Relaxed structures: R-3m Sb(0001) on Pnma Ca3SiO(110)

9 cells of Sb(0001) on 2 of Ca3SiO(110), with [1-210] along [1-11]; the film is strained by +2.4% and +2.1% in the plane and −3.1% along its normal. The learned potential PET-MAD placed the film on the substrate, for up to three pairs of terminations. DFT then relaxed up to 6 Å on each side of the interface, with the rest of the substrate held and the rest of the film rigid, and the same atoms of each slab alone.

The interface (Ca108O36Sb72Si36), relaxed in r2SCAN+rVV10:
252
Lattice="6.652 11.4833 0 -6.652 11.4833 0 0 0 51.84" pbc="T T F"
Ca -3.719 7.651 6.608
Ca 2.933 7.651 6.608
Ca -1.254 10.337 6.624
Ca 5.398 10.337 6.624
Si -0.143 7.644 6.701
Si -0.143 19.127 6.701
Ca -1.253 5.028 6.81
Ca -1.253 16.512 6.81
O -3.201 5.813 7.865
O -3.201 17.296 7.865
O -0.02 11.402 7.994
O -0.02 22.885 7.994
Ca -4.951 12.504 8.759
Ca 1.701 12.504 8.759
Ca 1.383 6.289 9.02
Ca 1.383 17.773 9.02
Ca 0.448 9.506 9.117
Ca 0.448 20.99 9.117
Si -3.207 9.744 9.153
Si 3.445 9.744 9.153
Si -0.096 3.702 9.296
Ca -1.86 7.083 9.262
Si -0.096 15.185 9.296
Ca -3.143 15.466 9.313
Ca 3.509 15.466 9.313
Ca -1.86 18.567 9.262
Ca -1.482 12.344 9.377
Ca 5.17 12.344 9.377
O -3.353 13.413 10.434
O 3.299 13.413 10.434
O 0.043 7.637 10.55
O 0.043 19.12 10.55
Ca 1.576 2.887 11.711
Ca 1.576 14.37 11.711
Ca -4.82 8.356 11.844
Ca 1.832 8.356 11.844
Ca -3.582 11.461 11.78
Ca 3.07 11.461 11.78
Ca -0.216 5.733 11.861
Ca -1.46 8.861 11.873
Si -3.331 17.189 11.881
Ca -0.216 17.216 11.861
Si 3.321 17.189 11.881
Ca -1.459 20.344 11.873
Si -6.625 11.511 11.962
Si 0.027 11.511 11.962
Ca -1.707 14.243 11.973
Ca 4.945 14.244 11.973
O 0 3.819 13.201
O -3.326 9.56 13.201
O 3.326 9.56 13.201
O 0 15.302 13.201
Ca 1.707 4.877 14.428
Ca 1.707 16.361 14.428
Si 0.003 7.638 14.541
Ca -1.707 10.67 14.501
Ca 4.945 10.67 14.501
Si 0.003 19.121 14.541
Ca 0.218 1.904 14.552
Ca -3.108 7.649 14.557
Ca 3.544 7.649 14.557
Ca -5.033 10.366 14.608
Ca 1.619 10.366 14.608
Si -3.323 13.398 14.568
Ca 0.218 13.387 14.552
Si 3.329 13.398 14.568
Ca -1.619 4.675 14.68
Ca -1.619 16.159 14.68
O 0 11.476 15.908
O -3.326 17.217 15.908
O 3.326 17.217 15.908
O 0 22.959 15.908
Ca 1.619 6.793 17.136
Ca 1.619 18.276 17.136
Si -3.329 9.553 17.248
Si 3.323 9.553 17.248
Ca -1.619 12.585 17.208
Ca 5.033 12.585 17.208
Si -0.003 3.83 17.275
Ca -0.218 9.564 17.264
Ca -4.945 12.281 17.315
Ca 1.707 12.281 17.315
Ca -3.544 15.302 17.259
Si -0.003 15.314 17.275
Ca 3.108 15.302 17.259
Ca -0.218 21.047 17.264
Ca -1.707 6.591 17.387
Ca -1.707 18.074 17.387
O 0 7.649 18.615
O -3.326 13.391 18.615
O 3.326 13.391 18.615
O 0 19.132 18.615
Ca -4.945 8.708 19.843
Ca 1.707 8.708 19.843
Ca -1.707 3.017 19.915
Ca -1.707 14.501 19.915
Si -3.323 5.745 19.982
Ca 0.218 5.734 19.966
Si 3.329 5.745 19.982
Ca -3.108 11.479 19.971
Si 0.003 11.468 19.955
Ca 3.544 11.479 19.971
Ca -5.033 14.196 20.022
Ca 1.619 14.196 20.022
Ca 0.218 17.218 19.966
Si 0.003 22.951 19.955
Ca -1.619 8.506 20.094
Ca -1.619 19.989 20.094
O 0 3.823 21.322
O -3.326 9.564 21.322
O 3.326 9.564 21.322
O 0 15.306 21.322
Ca -5.033 10.623 22.55
Ca 1.619 10.623 22.55
Ca -1.619 4.933 22.622
Ca -1.619 16.416 22.622
Ca -0.218 1.911 22.678
Ca 1.707 4.628 22.729
Ca -3.544 7.649 22.673
Ca 3.108 7.649 22.673
Si -0.003 7.661 22.689
Si -3.329 13.383 22.662
Ca -0.218 13.394 22.678
Si 3.323 13.383 22.662
Ca 1.707 16.111 22.729
Si -0.003 19.144 22.689
Ca -1.707 10.421 22.802
Ca 4.945 10.421 22.802
O 0 11.479 24.029
O -3.326 17.221 24.029
O 3.326 17.221 24.029
O 0 22.963 24.029
Ca 1.785 12.424 25.219
Si 0.036 15.284 25.214
Si -0.016 3.82 25.301
Si 3.317 9.599 25.317
Ca -4.971 12.593 25.297
Ca 1.55 6.574 25.351
Ca -1.786 6.846 25.421
Si -3.304 9.543 25.371
Ca 0.111 9.576 25.364
Ca 3.556 15.288 25.374
Ca 1.5 17.924 25.417
Ca -1.772 18.376 25.383
Ca 0.205 21.029 25.42
Ca 5.05 12.33 25.453
Ca -3.108 15.33 25.517
Ca -1.518 12.546 25.653
O -0.045 7.693 26.713
O -3.396 13.341 26.727
O 3.388 13.349 26.737
O -0.032 19.073 26.719
Ca 1.486 14.348 27.717
Si 3.197 5.858 27.858
Ca -3.463 11.331 27.898
Si -6.574 11.445 27.929
Ca -0.072 5.738 28.048
Ca 1.756 8.557 28.016
Si 0.188 11.446 27.981
Ca 3.303 11.361 28.036
Ca 1.784 19.699 28.043
Ca -1.439 2.769 28.077
Si 3.375 17.066 28.097
Ca -1.519 8.894 28.178
Ca -0.549 16.804 28.192
Ca -4.709 14.519 28.278
Ca -1.541 20.16 28.269
O 0.103 3.834 29.178
O 3.272 9.522 29.302
O -3.501 9.493 29.362
O 0.32 15.098 29.436
Ca -0.493 13.283 30.262
Si 0.155 7.606 30.495
Ca -5.37 10.511 30.492
Si 0.114 18.817 30.499
Ca 1.836 16.151 30.592
Ca 3.32 6.766 30.676
Ca -2.997 7.767 30.782
Ca -0.394 4.499 31.114
Ca 2.26 10.049 31.163
Sb -1.31 20.672 31.839
Sb -0.539 17.031 32.501
Sb 1.861 13.148 32.643
Sb -2.75 12.927 32.716
Sb -0.439 1.412 32.759
Sb -0.285 8.663 32.776
Sb 1.928 5.141 33.085
Sb -2.731 5.283 33.079
Sb -4.792 9.016 33.139
Sb -0.383 11.693 33.893
Sb 3.916 11.665 34.009
Sb 2.095 7.784 34.169
Sb 1.631 15.639 34.284
Sb -0.523 19.316 34.262
Sb -4.881 11.666 34.357
Sb -2.587 15.311 34.373
Sb -0.352 3.852 34.494
Sb -2.586 7.783 34.523
Sb -0.352 6.508 36.445
Sb 4.007 14.099 36.373
Sb -4.773 14.198 36.393
Sb 1.815 10.323 36.451
Sb -2.61 10.352 36.469
Sb -0.399 14.086 36.457
Sb -2.635 17.98 36.456
Sb 1.836 17.961 36.462
Sb -0.395 21.847 36.46
Sb -0.397 1.404 37.924
Sb -2.614 5.232 37.924
Sb 1.82 5.232 37.924
Sb -4.832 9.06 37.924
Sb -0.397 9.06 37.924
Sb 4.038 9.06 37.924
Sb -2.614 12.887 37.924
Sb 1.82 12.887 37.924
Sb -0.397 16.715 37.924
Sb -0.397 3.951 40.112
Sb -2.615 7.779 40.112
Sb 1.82 7.779 40.112
Sb -4.832 11.607 40.112
Sb -0.397 11.607 40.112
Sb 4.037 11.607 40.112
Sb -2.615 15.434 40.112
Sb 1.82 15.434 40.112
Sb -0.397 19.262 40.112
Sb -0.398 6.508 41.561
Sb -2.615 10.336 41.561
Sb 1.819 10.335 41.561
Sb -4.833 14.163 41.561
Sb -0.398 14.163 41.561
Sb 4.037 14.163 41.561
Sb -2.615 17.991 41.561
Sb 1.819 17.991 41.561
Sb -0.398 21.819 41.561
Sb -0.394 1.401 43.843
Sb -2.612 5.229 43.843
Sb 1.823 5.229 43.843
Sb -4.829 9.057 43.843
Sb -0.394 9.057 43.843
Sb 4.04 9.057 43.843
Sb -2.612 12.885 43.843
Sb 1.823 12.885 43.843
Sb -0.394 16.713 43.843
Sb -0.392 3.959 45.3
Sb -2.61 7.787 45.3
Sb 1.825 7.787 45.3
Sb -4.827 11.615 45.3
Sb -0.392 11.615 45.3
Sb 4.042 11.615 45.3
Sb -2.61 15.443 45.3
Sb 1.825 15.443 45.3
Sb -0.392 19.271 45.3

The strained slab of R-3m Sb(0001) alone (Sb72), relaxed in r2SCAN+rVV10:
72
Lattice="6.652 11.4833 0 -6.652 11.4833 0 0 0 25.6" pbc="T T F"
Sb -0.38 1.382 6.497
Sb -2.597 5.21 6.497
Sb 1.838 5.21 6.497
Sb -4.814 9.037 6.497
Sb -0.38 9.037 6.497
Sb 4.055 9.037 6.497
Sb -2.597 12.865 6.497
Sb 1.838 12.865 6.497
Sb -0.38 16.693 6.497
Sb -0.379 3.939 7.983
Sb -2.596 7.767 7.983
Sb 1.838 7.767 7.983
Sb -4.814 11.594 7.983
Sb -0.379 11.594 7.983
Sb 4.055 11.594 7.983
Sb -2.596 15.422 7.983
Sb 1.838 15.422 7.983
Sb -0.379 19.25 7.983
Sb -0.38 6.491 10.242
Sb -2.598 10.318 10.242
Sb 1.837 10.318 10.242
Sb -4.815 14.146 10.242
Sb -0.38 14.146 10.242
Sb 4.054 14.146 10.242
Sb -2.598 17.974 10.242
Sb 1.837 17.974 10.242
Sb -0.38 21.802 10.242
Sb -0.38 1.395 11.705
Sb -2.597 5.223 11.705
Sb 1.837 5.223 11.705
Sb -4.815 9.05 11.705
Sb -0.38 9.05 11.705
Sb 4.055 9.05 11.705
Sb -2.597 12.878 11.705
Sb 1.837 12.878 11.705
Sb -0.38 16.706 11.705
Sb -0.38 3.942 13.893
Sb -2.598 7.77 13.893
Sb 1.837 7.77 13.893
Sb -4.815 11.598 13.893
Sb -0.38 11.598 13.893
Sb 4.054 11.598 13.893
Sb -2.598 15.425 13.893
Sb 1.837 15.425 13.893
Sb -0.38 19.253 13.893
Sb -0.381 6.498 15.342
Sb -2.598 10.326 15.342
Sb 1.836 10.326 15.342
Sb -4.816 14.154 15.342
Sb -0.381 14.154 15.342
Sb 4.054 14.154 15.342
Sb -2.598 17.982 15.342
Sb 1.836 17.982 15.342
Sb -0.381 21.81 15.342
Sb -0.377 1.392 17.624
Sb -2.595 5.22 17.624
Sb 1.84 5.22 17.624
Sb -4.812 9.048 17.624
Sb -0.377 9.048 17.624
Sb 4.057 9.048 17.624
Sb -2.595 12.876 17.624
Sb 1.84 12.876 17.624
Sb -0.377 16.703 17.624
Sb -0.375 3.95 19.082
Sb -2.592 7.778 19.082
Sb 1.842 7.778 19.082
Sb -4.81 11.606 19.082
Sb -0.375 11.606 19.082
Sb 4.059 11.606 19.082
Sb -2.592 15.433 19.082
Sb 1.842 15.433 19.082
Sb -0.375 19.261 19.082

The interface (Ca108O36Sb72Si36), relaxed in r2SCAN+rVV10:
252
Lattice="6.652 11.4833 0 -6.652 11.4833 0 0 0 51.84" pbc="T T F"
Ca -0.414 1.861 6.601
Ca 2.052 4.591 6.645
Ca -0.414 13.344 6.601
Ca 2.053 16.074 6.645
Si -3.466 13.384 6.723
Si 3.186 13.384 6.723
Ca -4.548 10.756 6.847
Ca 2.104 10.756 6.847
O -6.528 11.547 7.884
O 0.124 11.546 7.884
O -3.363 17.154 8.009
O 3.289 17.154 8.009
Ca -1.658 6.782 8.811
Ca -1.658 18.265 8.811
Ca -1.921 12.08 9.115
Ca 4.731 12.08 9.115
Ca -2.882 15.259 9.126
Ca 3.77 15.259 9.126
Si 0.106 4.017 9.15
Ca -5.186 12.829 9.244
Ca 1.466 12.829 9.244
Si 0.106 15.5 9.15
Si -3.42 9.46 9.34
Si 3.232 9.46 9.34
Ca 0.169 9.737 9.338
Ca 0.169 21.22 9.338
Ca 1.819 6.603 9.383
Ca 1.819 18.086 9.383
O -0.032 7.683 10.465
O -0.032 19.166 10.465
O -3.329 13.399 10.577
O 3.323 13.399 10.577
Ca 1.708 3.085 11.805
Ca -0.269 5.743 11.809
Ca -1.726 8.675 11.766
Ca 4.926 8.675 11.766
Ca 1.708 14.569 11.805
Ca -0.269 17.226 11.809
Ca -3.558 11.484 11.883
Si -0.041 11.499 11.916
Ca 3.094 11.484 11.883
Si 6.611 11.499 11.916
Si -3.305 5.743 11.965
Ca 1.626 8.478 11.987
Ca -1.707 14.243 11.996
Ca 4.945 14.244 11.996
Si -3.305 17.227 11.965
Ca 1.626 19.961 11.987
O 0 3.819 13.223
O -3.326 9.56 13.223
O 3.326 9.56 13.223
O 0 15.302 13.223
Ca 1.707 4.877 14.451
Ca -1.707 10.67 14.523
Ca 4.945 10.67 14.523
Ca 1.707 16.361 14.451
Ca 0.218 1.904 14.574
Ca -3.108 7.649 14.579
Si 0.003 7.638 14.563
Ca 3.544 7.649 14.579
Ca -5.033 10.366 14.63
Ca 1.619 10.366 14.63
Si -3.323 13.398 14.59
Ca 0.218 13.387 14.574
Si 3.329 13.398 14.59
Si 0.003 19.121 14.563
Ca -1.619 4.675 14.703
Ca -1.619 16.159 14.703
O 0 11.476 15.93
O -3.326 17.217 15.93
O 3.326 17.217 15.93
O 0 22.959 15.93
Ca 1.619 6.793 17.158
Ca -1.619 12.585 17.231
Ca 5.033 12.585 17.231
Ca 1.619 18.276 17.158
Si -0.003 3.83 17.297
Si -3.329 9.553 17.27
Ca -0.218 9.564 17.286
Si 3.323 9.553 17.27
Ca -4.945 12.281 17.337
Ca 1.707 12.281 17.337
Ca -3.544 15.302 17.282
Si -0.003 15.314 17.297
Ca 3.108 15.302 17.282
Ca -0.218 21.047 17.286
Ca -1.707 6.591 17.41
Ca -1.707 18.074 17.41
O 0 7.649 18.637
O -3.326 13.391 18.637
O 3.326 13.391 18.637
O 0 19.132 18.637
Ca -1.707 3.017 19.938
Ca -4.945 8.708 19.865
Ca 1.707 8.708 19.865
Ca -1.707 14.501 19.938
Si -3.323 5.745 20.004
Ca 0.218 5.734 19.989
Si 3.329 5.745 20.004
Ca -3.108 11.479 19.993
Si 0.003 11.468 19.978
Ca 3.544 11.479 19.993
Ca -5.033 14.196 20.044
Ca 1.619 14.196 20.044
Ca 0.218 17.218 19.989
Si 0.003 22.951 19.978
Ca -1.619 8.506 20.117
Ca -1.619 19.989 20.117
O 0 3.823 21.345
O -3.326 9.564 21.345
O 3.326 9.564 21.345
O 0 15.306 21.345
Ca -1.619 4.933 22.645
Ca -5.033 10.623 22.572
Ca 1.619 10.623 22.572
Ca -1.619 16.416 22.645
Ca -0.218 1.911 22.7
Ca -3.544 7.649 22.696
Ca 3.108 7.649 22.696
Si -0.003 7.661 22.712
Si -3.329 13.383 22.685
Ca -0.218 13.394 22.7
Si 3.323 13.383 22.685
Si -0.003 19.144 22.712
Ca 1.707 4.628 22.751
Ca -1.707 10.421 22.824
Ca 4.945 10.421 22.824
Ca 1.707 16.111 22.751
O 0 11.479 24.052
O -3.326 17.221 24.052
O 3.326 17.221 24.052
O 0 22.963 24.052
Si -3.354 9.582 25.329
Si 3.346 9.55 25.263
Si -0.005 15.332 25.33
Ca -1.584 18.193 25.285
Si 0.035 3.801 25.384
Ca -1.702 6.893 25.371
Ca -1.732 12.359 25.401
Ca -5.067 12.564 25.396
Ca 1.603 12.598 25.364
Ca -3.229 15.326 25.387
Ca 3.535 15.286 25.437
Ca 1.671 18.032 25.436
Ca 0.242 21.024 25.395
Ca 0.212 9.593 25.543
Ca 4.872 12.192 25.493
Ca 1.76 6.788 25.634
O 3.301 13.334 26.735
O -3.367 13.438 26.728
O -0.084 7.61 26.764
O 0.058 19.088 26.766
Ca 4.825 8.627 27.76
Ca -0.131 5.598 27.925
Si -3.266 5.688 27.942
Si -0.124 11.62 27.881
Si -3.156 17.194 27.999
Ca -4.727 8.491 28.074
Ca -3.394 11.477 28.056
Ca 5.086 13.978 28.085
Ca -1.597 14.322 28.051
Ca -0.019 17.108 28.075
Si 0.054 22.824 28.128
Ca 1.775 3.127 28.172
Ca 2.765 11.063 28.226
Ca 1.757 14.408 28.251
Ca -1.335 8.808 28.352
O -3.209 9.578 29.196
O -0.064 15.255 29.338
O -0.189 3.765 29.384
O 3.646 9.369 29.472
Ca 2.838 7.546 30.291
Ca -2.062 4.795 30.511
Si 3.403 13.099 30.52
Si -3.192 13.363 30.509
Ca 5.157 10.431 30.627
Ca -0.013 12.57 30.686
Ca 0.325 2.054 30.811
Ca -3.755 10.256 31.115
Ca -1.077 15.814 31.198
Sb 2.009 14.969 31.865
Sb 2.783 11.318 32.528
Sb 0.563 7.222 32.725
Sb -1.459 18.923 32.662
Sb -3.776 7.183 32.775
Sb -3.624 14.432 32.785
Sb -1.419 10.918 33.079
Sb -6.06 11.058 33.106
Sb -1.477 3.306 33.159
Sb 2.939 5.99 33.894
Sb 0.587 17.436 34.037
Sb -1.238 13.557 34.169
Sb 4.962 9.924 34.318
Sb 2.795 13.605 34.287
Sb -1.564 5.957 34.37
Sb 0.716 9.61 34.377
Sb 0.732 2.079 34.545
Sb -3.692 9.629 34.504
Sb -1.457 8.491 36.41
Sb 0.669 19.876 36.385
Sb 0.706 4.647 36.482
Sb 2.917 8.38 36.468
Sb -3.688 12.284 36.46
Sb 0.681 12.274 36.468
Sb 5.152 12.255 36.477
Sb -1.521 16.1 36.465
Sb 2.922 16.142 36.475
Sb -1.515 3.354 37.937
Sb -3.733 7.182 37.937
Sb 0.702 7.182 37.937
Sb -5.95 11.009 37.937
Sb -1.515 11.009 37.937
Sb 2.919 11.009 37.937
Sb -3.733 14.837 37.937
Sb 0.702 14.837 37.937
Sb -1.515 18.665 37.937
Sb 0.702 2.073 40.126
Sb -1.516 5.901 40.126
Sb 2.919 5.901 40.126
Sb -3.733 9.729 40.126
Sb 0.702 9.729 40.126
Sb 5.136 9.729 40.126
Sb -1.516 13.556 40.126
Sb 2.919 13.556 40.126
Sb 0.702 17.384 40.126
Sb 0.701 4.63 41.574
Sb -1.516 8.457 41.574
Sb 2.918 8.457 41.574
Sb -3.734 12.285 41.574
Sb 0.701 12.285 41.574
Sb 5.136 12.285 41.574
Sb -1.516 16.113 41.574
Sb 2.918 16.113 41.574
Sb 0.701 19.941 41.574
Sb -1.513 3.351 43.857
Sb -3.73 7.179 43.857
Sb 0.705 7.179 43.857
Sb -5.947 11.007 43.857
Sb -1.513 11.007 43.857
Sb 2.922 11.007 43.857
Sb -3.73 14.835 43.857
Sb 0.705 14.835 43.857
Sb -1.513 18.662 43.857
Sb 0.707 2.081 45.314
Sb -1.51 5.909 45.314
Sb 2.924 5.909 45.314
Sb -3.728 9.737 45.314
Sb 0.707 9.737 45.314
Sb 5.141 9.737 45.314
Sb -1.51 13.565 45.314
Sb 2.924 13.565 45.314
Sb 0.707 17.392 45.314

The interface (Ca108O36Sb72Si36), relaxed in r2SCAN+rVV10:
252
Lattice="6.652 11.4833 0 -6.652 11.4833 0 0 0 51.84" pbc="T T F"
Ca 2.184 4.585 6.629
Ca 2.184 16.068 6.629
Si -3.338 13.389 6.702
Si 3.314 13.389 6.702
Ca -0.356 1.978 6.779
Ca -0.356 13.462 6.779
Ca -2.307 10.701 6.936
Ca 4.345 10.701 6.936
O -0.299 11.503 7.953
O 6.353 11.503 7.953
O -3.356 17.12 8.097
O 3.296 17.12 8.097
Ca -1.665 6.734 8.953
Ca -4.895 12.466 9.015
Ca 1.757 12.466 9.015
Ca -1.665 18.217 8.953
Ca 0.248 9.638 9.211
Ca -2.93 15.206 9.2
Ca 3.722 15.206 9.2
Ca 0.248 21.121 9.211
Si 0.124 3.856 9.284
Si 0.124 15.339 9.284
Si -3.322 9.512 9.449
Si 3.33 9.512 9.449
Ca 1.812 6.502 9.487
Ca 1.812 17.986 9.487
Ca -1.593 12.27 9.624
Ca 5.059 12.27 9.624
O 0.019 7.655 10.536
O 0.02 19.138 10.536
O -3.321 13.365 10.677
O 3.331 13.365 10.677
Ca 1.633 2.977 11.807
Ca 1.633 14.46 11.807
Ca -0.243 5.728 11.927
Ca -1.65 8.704 11.864
Ca 5.002 8.704 11.864
Ca -0.242 17.211 11.927
Si -3.294 5.72 12.049
Ca 1.676 8.475 12.043
Ca -3.593 11.475 12.012
Si 0.006 11.464 12.049
Ca 3.059 11.475 12.012
Si -3.294 17.203 12.049
Ca 1.677 19.958 12.043
Si 0.006 22.947 12.049
Ca -1.707 14.243 12.104
Ca 4.945 14.244 12.104
O 0 3.819 13.331
O -3.326 9.56 13.331
O 3.326 9.56 13.331
O 0 15.302 13.331
Ca 1.707 4.877 14.559
Ca -1.707 10.67 14.632
Ca 4.945 10.67 14.632
Ca 1.707 16.361 14.559
Ca 0.218 1.904 14.682
Ca -3.108 7.649 14.687
Si 0.003 7.638 14.671
Ca 3.544 7.649 14.687
Ca -5.033 10.366 14.738
Ca 1.619 10.366 14.738
Si -3.323 13.398 14.698
Ca 0.218 13.387 14.682
Si 3.329 13.398 14.698
Si 0.003 19.121 14.671
Ca -1.619 4.675 14.811
Ca -1.619 16.159 14.811
O 0 11.476 16.038
O -3.326 17.217 16.038
O 3.326 17.217 16.038
O 0 22.959 16.038
Ca 1.619 6.793 17.266
Ca -1.619 12.585 17.339
Ca 5.033 12.585 17.339
Ca 1.619 18.276 17.266
Si -0.003 3.83 17.405
Si -3.329 9.553 17.378
Ca -0.218 9.564 17.394
Si 3.323 9.553 17.378
Ca -4.945 12.281 17.445
Ca 1.707 12.281 17.445
Ca -3.544 15.302 17.39
Si -0.003 15.314 17.405
Ca 3.108 15.302 17.39
Ca -0.218 21.047 17.394
Ca -1.707 6.591 17.518
Ca -1.707 18.074 17.518
O 0 7.649 18.745
O -3.326 13.391 18.745
O 3.326 13.391 18.745
O 0 19.132 18.745
Ca -1.707 3.017 20.046
Ca -4.945 8.708 19.973
Ca 1.707 8.708 19.973
Ca -1.707 14.501 20.046
Si -3.323 5.745 20.112
Ca 0.218 5.734 20.097
Si 3.329 5.745 20.112
Ca -3.108 11.479 20.101
Si 0.003 11.468 20.086
Ca 3.544 11.479 20.101
Ca 0.218 17.218 20.097
Si 0.003 22.951 20.086
Ca -1.619 8.506 20.225
Ca -5.033 14.196 20.152
Ca 1.619 14.196 20.152
Ca -1.619 19.989 20.225
O 0 3.823 21.453
O -3.326 9.564 21.453
O 3.326 9.564 21.453
O 0 15.306 21.453
Ca -5.033 10.623 22.68
Ca 1.619 10.623 22.68
Ca -0.218 1.911 22.808
Ca -1.619 4.933 22.753
Ca -3.544 7.649 22.804
Ca 3.108 7.649 22.804
Si -0.003 7.661 22.82
Si -3.329 13.383 22.793
Ca -0.218 13.394 22.808
Si 3.323 13.383 22.793
Ca -1.619 16.416 22.753
Si -0.003 19.144 22.82
Ca 1.707 4.628 22.859
Ca -1.707 10.421 22.932
Ca 4.945 10.421 22.932
Ca 1.707 16.111 22.859
O 0 11.479 24.16
O -3.326 17.221 24.16
O 3.326 17.221 24.16
O 0 22.963 24.16
Ca 1.683 12.552 25.326
Si -0.015 3.822 25.437
Si -3.337 9.582 25.395
Si 3.286 9.573 25.398
Ca -4.984 12.575 25.391
Ca -3.098 15.289 25.41
Si -0.001 15.304 25.441
Ca -1.624 18.306 25.369
Ca -1.583 6.709 25.469
Ca 3.513 15.309 25.49
Ca 0.241 9.549 25.601
Ca -1.681 12.272 25.617
Ca 4.986 12.304 25.605
Ca 1.73 18.194 25.64
Ca 0.263 21.081 25.638
Ca 1.676 6.589 25.737
O -3.329 13.429 26.801
O 3.298 13.377 26.767
O -0.015 19.141 26.919
O -0.031 7.615 27.063
Ca -1.944 8.712 27.907
Ca 4.76 8.677 27.936
Ca 1.708 3.218 27.998
Ca 1.649 14.446 28.018
Si -3.232 17.272 28.042
Ca 2.949 11.441 28.126
Ca -0.146 17.128 28.065
Si 3.219 17.245 28.119
Si -0.142 11.435 28.219
Si 6.504 11.382 28.237
Ca -1.607 14.333 28.157
Ca -3.672 11.555 28.273
Ca 4.97 14.163 28.312
Ca -0.397 5.663 28.598
Ca 1.56 8.542 28.741
Ca 1.574 20.093 28.881
O 0.018 3.652 29.283
O 3.34 9.624 29.298
O -3.261 9.672 29.372
O 0.158 15.348 29.418
Si 3.074 13.366 30.544
Si -3.159 13.605 30.514
Ca 0.476 2.096 30.772
Ca -1.822 10.396 30.794
Ca 4.625 10.549 30.765
Ca -0.135 13.62 30.832
Ca 1.972 16.359 30.758
Ca -2.982 16.624 30.886
Sb 4.519 14.988 32.082
Sb 1.928 11.929 32.425
Sb 1.48 19.584 32.622
Sb -0.508 7.966 32.655
Sb -3.009 12.518 32.802
Sb 3.787 8.036 32.853
Sb 1.372 4.401 33.013
Sb -0.663 15.988 33.042
Sb 6 11.949 33.219
Sb -2.832 9.305 33.919
Sb 1.717 17.092 34.069
Sb 1.601 9.299 34.198
Sb 3.707 13.286 34.287
Sb -0.656 13.403 34.28
Sb -0.601 20.765 34.343
Sb -0.765 5.636 34.37
Sb -2.979 17.091 34.5
Sb -5.202 13.404 34.554
Sb 1.406 6.931 36.303
Sb -2.919 6.991 36.43
Sb -2.846 14.557 36.449
Sb -0.685 3.131 36.504
Sb -5.123 10.726 36.465
Sb -0.704 10.743 36.459
Sb 3.749 10.703 36.464
Sb 1.534 14.598 36.457
Sb -0.679 18.379 36.465
Sb 1.526 4.357 37.932
Sb -0.691 8.185 37.932
Sb 3.743 8.185 37.932
Sb -2.909 12.012 37.932
Sb 1.526 12.012 37.932
Sb 5.961 12.012 37.932
Sb -0.691 15.84 37.932
Sb 3.743 15.84 37.932
Sb 1.526 19.668 37.932
Sb -0.692 5.637 40.12
Sb -2.909 9.465 40.12
Sb 1.526 9.465 40.12
Sb -5.126 13.293 40.12
Sb -0.692 13.293 40.12
Sb 3.743 13.293 40.12
Sb -2.909 17.121 40.12
Sb 1.526 17.121 40.12
Sb -0.692 20.948 40.12
Sb -0.692 3.081 41.569
Sb -2.91 6.909 41.569
Sb 1.525 6.909 41.569
Sb -5.127 10.736 41.569
Sb -0.692 10.736 41.569
Sb 3.742 10.736 41.569
Sb -2.91 14.564 41.569
Sb 1.525 14.564 41.569
Sb -0.692 18.392 41.569
Sb 1.529 4.359 43.851
Sb -0.689 8.187 43.851
Sb 3.746 8.187 43.851
Sb -2.906 12.015 43.851
Sb 1.529 12.015 43.851
Sb 5.963 12.015 43.851
Sb -0.689 15.843 43.851
Sb 3.746 15.843 43.851
Sb 1.529 19.67 43.851
Sb -0.687 5.629 45.308
Sb -2.904 9.457 45.308
Sb 1.531 9.457 45.308
Sb -5.121 13.285 45.308
Sb -0.687 13.285 45.308
Sb 3.748 13.285 45.308
Sb -2.904 17.113 45.308
Sb 1.531 17.113 45.308
Sb -0.687 20.94 45.308
